Relaxed structures from a DFT study of the gas-phase reaction Hf(CH3)2Cp2 + HOSiH2OSiH2OH → Hf(OSiH2OSiH2OH)(CH3)2Cp + CpH; second reactant: a molecular model of a pair of neighbouring silanols, surface modeled: silica

They can include metastable forms and fragments. Learned potentials proposed many of the starting structures.

A free molecule (12 C, 16 H and 1 Hf atoms, singlet), relaxed in ωB97X-D3(BJ):
29
pbc="F F F"
Hf -0.128 -0.075 0.022
C -0.573 -2.005 1.1
H -1.312 -1.836 1.903
H 0.311 -2.472 1.571
H -1.001 -2.754 0.411
C -2.243 0.37 -0.622
H -2.344 1.286 -1.233
H -2.645 -0.463 -1.225
H -2.905 0.494 0.252
C 0.025 -0.261 -2.494
H -0.816 0.092 -3.089
C 0.195 -1.571 -1.992
H -0.5 -2.4 -2.119
C 1.41 -1.61 -1.261
H 1.812 -2.477 -0.737
C 1.986 -0.319 -1.304
H 2.927 -0.022 -0.843
C 1.123 0.522 -2.059
H 1.287 1.575 -2.285
C 0.425 0.511 2.418
H 0.496 -0.298 3.142
C 1.479 0.999 1.607
H 2.511 0.647 1.621
C 0.96 2.046 0.798
H 1.522 2.636 0.075
C -0.415 2.189 1.1
H -1.106 2.889 0.631
C -0.746 1.236 2.095
H -1.737 1.071 2.517

A free molecule (7 C, 16 H, 1 Hf, 3 O and 2 Si atoms, singlet), relaxed in ωB97X-D3(BJ):
29
pbc="F F F"
Hf -0.111 0.429 -0.262
C 0.002 2.605 -0.758
H 0.94 2.862 -1.284
H 0.007 3.162 0.198
H -0.837 2.992 -1.36
C -2.113 0.81 0.74
H -2.682 1.536 0.135
H -2.789 -0.053 0.897
H -1.958 1.295 1.725
C -1.101 -1.445 -1.643
H -1.817 -2.109 -1.159
C 0.31 -1.605 -1.65
H 0.865 -2.42 -1.184
C 0.87 -0.509 -2.353
H 1.933 -0.327 -2.515
C -0.194 0.331 -2.773
H -0.093 1.264 -3.326
C -1.411 -0.253 -2.339
H -2.408 0.163 -2.482
O 1.589 0.491 0.782
Si 2.397 0.363 2.169
H 3.834 0.079 1.935
H 2.234 1.559 3.029
O 1.75 -0.927 2.999
Si 0.788 -2.062 2.352
H 0.155 -2.843 3.436
H 1.525 -2.91 1.391
O -0.429 -1.365 1.436
H -1.256 -1.114 1.863

The products' complex (12 C, 22 H, 1 Hf, 3 O and 2 Si atoms, singlet), relaxed in ωB97X-D3(BJ):
40
pbc="F F F"
Hf -0.148 0.366 -1.273
C -2.317 0.5 -0.631
H -2.898 0.874 -1.493
H -2.796 -0.438 -0.299
H -2.456 1.25 0.169
C -0.303 2.507 -1.905
H 0.629 2.868 -2.376
H -1.136 2.731 -2.592
H -0.458 3.116 -0.994
C 1.229 -0.266 -3.272
H 2.151 0.295 -3.429
C 1.096 -1.448 -2.501
H 1.906 -1.973 -1.994
C -0.272 -1.828 -2.52
H -0.705 -2.683 -2.001
C -0.981 -0.885 -3.3
H -2.054 -0.891 -3.491
C -0.054 0.086 -3.762
H -0.285 0.954 -4.377
C 0.634 0.964 3.291
H 1.588 1.492 3.331
C 0.381 -0.274 3.768
H 1.092 -0.932 4.269
C -1.032 -0.608 3.499
H -1.517 -1.543 3.793
C -1.619 0.426 2.853
H -2.66 0.486 2.531
C -0.613 1.532 2.678
H -0.941 2.449 3.201
O 1.402 0.786 -0.073
H -0.46 1.824 1.624
Si 2.726 0.04 0.453
H 3.723 -0.119 -0.639
H 3.346 0.748 1.599
O 2.336 -1.489 0.961
Si 0.95 -2.327 0.95
H 0.659 -2.882 2.289
H 1.017 -3.397 -0.067
O -0.327 -1.35 0.495
H -0.832 -0.961 1.234

The reactants' complex (12 C, 22 H, 1 Hf, 3 O and 2 Si atoms, singlet), relaxed in ωB97X-D3(BJ):
40
pbc="F F F"
Hf -1.076 0.437 -0.609
C -0.752 -1.338 0.766
H -1.039 -1.115 1.807
H 0.317 -1.61 0.739
H -1.327 -2.215 0.42
C -3.329 0.463 -0.514
H -3.787 1.289 -1.089
H -3.759 -0.475 -0.906
H -3.673 0.572 0.53
C -0.124 -1.308 -2.165
H 0.272 -2.228 -1.736
C 0.603 -0.109 -2.369
H 1.654 0.051 -2.125
C -0.284 0.841 -2.946
H -0.029 1.86 -3.235
C -1.555 0.234 -3.075
H -2.458 0.706 -3.462
C -1.456 -1.094 -2.587
H -2.271 -1.815 -2.528
C -0.903 1.777 1.527
H -1.356 1.365 2.429
C 0.425 1.545 1.084
H 1.172 0.929 1.581
C 0.602 2.231 -0.14
H 1.514 2.235 -0.736
C -0.62 2.884 -0.458
H -0.811 3.502 -1.335
C -1.543 2.613 0.584
H -2.572 2.965 0.634
O 1.087 -2.989 2.923
H 0.336 -2.841 2.332
Si 1.924 -1.648 3.346
H 1.025 -0.572 3.833
H 2.885 -2.073 4.386
O 2.754 -1.005 2.086
Si 3.388 -1.231 0.604
H 2.537 -2.127 -0.207
H 4.765 -1.762 0.757
O 3.422 0.193 -0.226
H 4.042 0.863 0.078
